Relaxed crystal structures

ScZrP2 (P4/mmm), relaxed in r2SCAN:
{"group": "P4/mmm", "cell": {"a": 3.749, "c": 5.288}, "sites": [["Sc", "1a", 0, 0, 0], ["Zr", "1d", 0.5, 0.5, 0.5], ["P", "1c", 0.5, 0.5, 0], ["P", "1b", 0, 0, 0.5]]}

TaReP2 (P-6m2), relaxed in r2SCAN:
{"group": "P-6m2", "cell": {"a": 3.274, "c": 6.376}, "sites": [["Ta", "1a", 0, 0, 0], ["Re", "1b", 0, 0, 0.5], ["P", "2h", "1/3", "2/3", 0.2596]]}

TiMoP2 (P-6m2), relaxed in PBEsol:
{"group": "P-6m2", "cell": {"a": 3.18, "c": 6.567}, "sites": [["Ti", "1a", 0, 0, 0], ["Mo", "1b", 0, 0, 0.5], ["P", "2h", "1/3", "2/3", 0.2559]]}

LaThP2 (R-3m), relaxed in PBEsol:
{"group": "R-3m", "cell": {"a": 4.156, "c": 20.423}, "sites": [["La", "3a", 0, 0, 0], ["Th", "3b", 0, 0, 0.5], ["P", "6c", 0, 0, 0.2467]]}

YThP2 (P4/mmm), relaxed in PBEsol:
{"group": "P4/mmm", "cell": {"a": 4.048, "c": 5.716}, "sites": [["Y", "1a", 0, 0, 0], ["Th", "1d", 0.5, 0.5, 0.5], ["P", "1c", 0.5, 0.5, 0], ["P", "1b", 0, 0, 0.5]]}

AcThP2 (R-3m), relaxed in r2SCAN:
{"group": "R-3m", "cell": {"a": 4.277, "c": 21.182}, "sites": [["Ac", "3a", 0, 0, 0], ["Th", "3b", 0, 0, 0.5], ["P", "6c", 0, 0, 0.243]]}

LaThP2 (P4/mmm), relaxed in PBEsol:
{"group": "P4/mmm", "cell": {"a": 4.156, "c": 5.872}, "sites": [["La", "1a", 0, 0, 0], ["Th", "1d", 0.5, 0.5, 0.5], ["P", "1c", 0.5, 0.5, 0], ["P", "1b", 0, 0, 0.5]]}

YThP2 (Pmmn), relaxed in r2SCAN:
{"group": "Pmmn", "origin": 2, "cell": {"a": 4.089, "b": 5.792, "c": 8.157}, "sites": [["Y", "2a", 0.25, 0.25, 0.1222], ["Th", "2a", 0.25, 0.25, 0.6292], ["P", "2b", 0.25, 0.75, 0.1198], ["P", "2b", 0.25, 0.75, 0.6302]]}

YThP2 (I41/amd), relaxed in PBEsol:
{"group": "I4_1/amd", "origin": 1, "cell": {"a": 5.719, "c": 11.425}, "sites": [["Y", "4a", 0, 0, 0], ["Th", "4b", 0, 0, 0.5], ["P", "8e", 0, 0, 0.2476]]}

LuThP2 (P4/mmm), relaxed in r2SCAN:
{"group": "P4/mmm", "cell": {"a": 4.054, "c": 5.722}, "sites": [["Lu", "1a", 0, 0, 0], ["Th", "1d", 0.5, 0.5, 0.5], ["P", "1c", 0.5, 0.5, 0], ["P", "1b", 0, 0, 0.5]]}

YThP2 (P4/nmm), relaxed in r2SCAN:
{"group": "P4/nmm", "origin": 2, "cell": {"a": 4.097, "c": 11.547}, "sites": [["Y", "2c", 0.25, 0.25, 0.1206], ["Th", "2c", 0.25, 0.25, 0.6283], ["P", "2c", 0.25, 0.25, 0.3698], ["P", "2c", 0.25, 0.25, 0.8776]]}
